Relaxed surfaces of SrSO4 (I41/a)

Miller indices refer to the conventional cell with roughly a = 5.1 Å, c = 11.9 Å. A slab's termination, or an adsorbate's site, needn't be the most stable one. Unless it was free, the lattice is the bulk crystal's, which may come from another functional.

A (001) slab (16 O, 4 S and 4 Sr atoms), relaxed in r2SCAN:
24
Lattice="5.018 0 0 0 5.018 0 0 0 26.1952" pbc="T T F"
O 3.028 2.655 7.695
O 1.99 4.872 7.695
S 2.509 3.763 8.515
Sr 0 1.254 8.582
O 1.387 3.26 9.366
O 3.631 4.267 9.366
O 1.365 0.807 10.751
O 3.653 1.702 10.751
S 2.509 1.254 11.58
Sr 0 3.763 11.572
O 2.952 0.112 12.411
O 2.066 2.397 12.411
O 0.443 0.112 13.784
O 4.575 2.397 13.784
S 0 1.254 14.615
Sr 2.509 3.763 14.624
O 3.874 0.807 15.444
O 1.144 1.702 15.444
O 3.896 3.26 16.829
O 1.122 4.267 16.829
Sr 2.509 1.254 17.614
S 0 3.763 17.68
O 0.519 2.655 18.5
O 4.499 4.872 18.5

A (112) slab (32 O, 8 S and 8 Sr atoms), relaxed in r2SCAN with the first 20 atoms held:
48
Lattice="7.0459 0 0 0 7.0965 0 0 0 27.3589" pbc="T T F"
O 4.777 2.15 11.604
Sr 7.02 0.887 12.147
S 3.498 2.661 12.147
S 7.02 4.435 12.147
O 0.951 5.549 12.124
Sr 3.498 6.209 12.147
O 2.521 1.547 12.169
O 5.741 4.946 12.69
O 0.436 3.322 13.007
O 3.656 3.172 13.528
O 5.076 0.376 13.831
O 1.249 0.227 14.352
O 2.99 5.698 14.669
S 5.234 0.887 15.212
O 6.21 2.001 15.19
Sr 1.711 2.661 15.212
Sr 5.234 4.435 15.212
O 0.734 5.096 15.235
S 1.711 6.209 15.212
O 3.954 1.398 15.755
O 1.205 0.613 7.543
O 7.018 2.64 8.219
O 4.647 0.559 8.379
O 5.456 5.363 8.429
S 1.081 1.691 8.529
O 2.301 2.537 8.627
Sr 0.926 5.402 8.897
S 4.701 6.428 9.148
Sr 4.72 2.948 9.164
O 3.335 5.89 9.447
O 0.805 1 9.836
O 5.36 6.654 10.467
O 6.844 3.965 10.756
O 3.079 3.762 11.257
O 5.652 6.883 16.101
O 1.887 6.679 16.603
O 3.371 3.99 16.892
O 0.88 2.548 17.523
O 5.396 4.754 17.912
Sr 4.011 0.601 18.195
S 4.03 4.216 18.211
Sr 0.759 5.243 18.462
O 6.43 1.011 18.732
S 0.605 1.857 18.83
O 3.275 5.282 18.93
O 4.084 2.989 18.98
O 1.713 0.908 19.14
O 0.48 2.935 19.816

A (114) slab (40 O, 10 S and 10 Sr atoms), relaxed in r2SCAN with the first 24 atoms held:
60
Lattice="7.0965 0 0 3.5482 9.3495 0 0 0 28.5091" pbc="T T F"
O 5.549 8.026 12.223
O 6.72 3.238 12.32
O 3.775 5.781 12.331
O 1.398 0.993 12.428
S 4.435 8.955 12.522
Sr 7.984 8.955 12.522
Sr 2.661 2.934 13.677
S 6.209 2.934 13.677
O 5.698 1.547 13.771
O 6.87 6.108 13.868
O 3.924 8.652 13.879
O 5.096 3.864 13.976
O 9.097 5.333 14.533
O 3.172 0.544 14.63
O 7.323 3.088 14.641
O 8.494 7.649 14.739
Sr 4.435 6.262 14.832
S 7.984 6.262 14.832
S 2.661 0.241 15.987
Sr 6.209 0.241 15.987
O 5.698 8.203 16.081
O 3.322 3.415 16.178
O 7.473 5.959 16.189
O 1.547 1.171 16.286
O 7.341 8.358 7.824
O 3.677 2.25 8.995
S 6.514 8.247 9.028
O 5.3 9.143 9.002
Sr 9.736 8.382 9.123
O 6.053 6.871 9.259
O 5.909 1.477 9.671
S 4.745 2.383 9.997
O 5.268 3.75 10.034
O 3.109 6.08 10.017
Sr 1.457 2.079 10.155
O 7.404 8.666 10.165
O 4.144 1.979 11.321
O 2.166 4.259 11.342
Sr 6.145 5.588 11.396
S 2.65 5.674 11.353
O 10.432 8.814 11.54
O 8.607 6.532 11.754
O 5.585 2.664 16.755
O 3.761 0.382 16.969
Sr 8.048 3.609 17.113
S 4.447 3.522 17.156
O 4.93 4.938 17.167
O 2.952 7.217 17.189
O 6.788 0.53 18.344
Sr 5.64 7.118 18.354
O 3.988 3.116 18.492
O 8.925 5.446 18.475
S 9.448 6.814 18.512
O 8.284 7.72 18.839
O 1.043 2.326 19.25
Sr 4.457 0.814 19.386
O 1.797 0.054 19.508
S 0.582 0.949 19.481
O 3.419 6.946 19.515
O 6.852 0.838 20.685

A (123) slab (48 O, 12 S and 12 Sr atoms), relaxed in r2SCAN with the first 30 atoms held:
72
Lattice="7.0459 0 0 -1.7869 11.0773 0 0 0 28.9622" pbc="T T F"
O 4.498 10.666 11.985
S 0.817 4.678 12.272
O 5.62 2.332 12.382
O -0.463 5.319 12.652
S 4.34 2.973 12.763
O -1.128 8.063 13.05
O 3.364 1.909 13.092
Sr 0.817 1.268 13.254
O 1.279 3.846 13.407
O 2.092 8.063 13.591
Sr 2.553 10.641 13.745
O 4.498 3.846 13.949
O 0.007 10 13.906
S -0.97 8.936 14.236
O 3.833 6.59 14.346
O 4.796 9.577 14.616
S 2.553 7.231 14.727
O 5.918 1.243 15.014
O 1.577 6.167 15.056
Sr 6.076 5.526 15.218
O -0.508 8.104 15.371
O 2.092 1.244 15.555
Sr 2.553 3.822 15.708
O 0.007 3.181 15.87
O 2.711 8.104 15.912
S 6.076 2.117 16.199
O 2.046 10.848 16.31
O 4.796 2.758 16.58
S 2.553 0.412 16.69
O 4.131 5.501 16.977
O 5.549 6.61 7.651
O -0.275 4.762 8.678
O 0.367 10.888 8.816
O 0.952 1.959 8.939
S 5.795 5.887 8.86
Sr 2.144 4.256 9.389
O 4.524 5.228 9.401
S 2.013 1.08 9.516
O 3.248 1.926 9.458
O 3.816 11.06 9.708
Sr 5.713 2.553 9.831
O -0.754 6.766 9.975
O 4.33 8.805 10.477
Sr -0.128 9.171 10.738
S 3.729 10.122 10.818
O 1.666 0.761 10.934
O 0.578 3.725 11.146
O 2.319 9.915 11.265
O 3.907 3.783 11.601
O 1.819 5.654 11.793
Sr 4.367 6.447 11.831
Sr 4.263 9.72 17.131
O -0.235 10.513 17.169
O 6.51 1.307 17.361
O -0.735 6.253 17.697
O 2.793 1.365 17.816
O 1.705 4.329 18.028
S 4.9 6.045 18.144
Sr 1.712 6.997 18.224
O 4.299 7.362 18.485
O 2.338 9.401 18.988
Sr 4.703 2.537 19.132
O 4.814 5.107 19.254
S 1.357 4.01 19.446
O 0.123 3.164 19.505
Sr 1.226 0.834 19.573
O 4.106 10.939 19.561
O 2.419 3.131 20.023
O 1.216 5.279 20.146
S 2.834 10.28 20.102
O 3.646 0.328 20.284
O 3.081 9.558 21.311
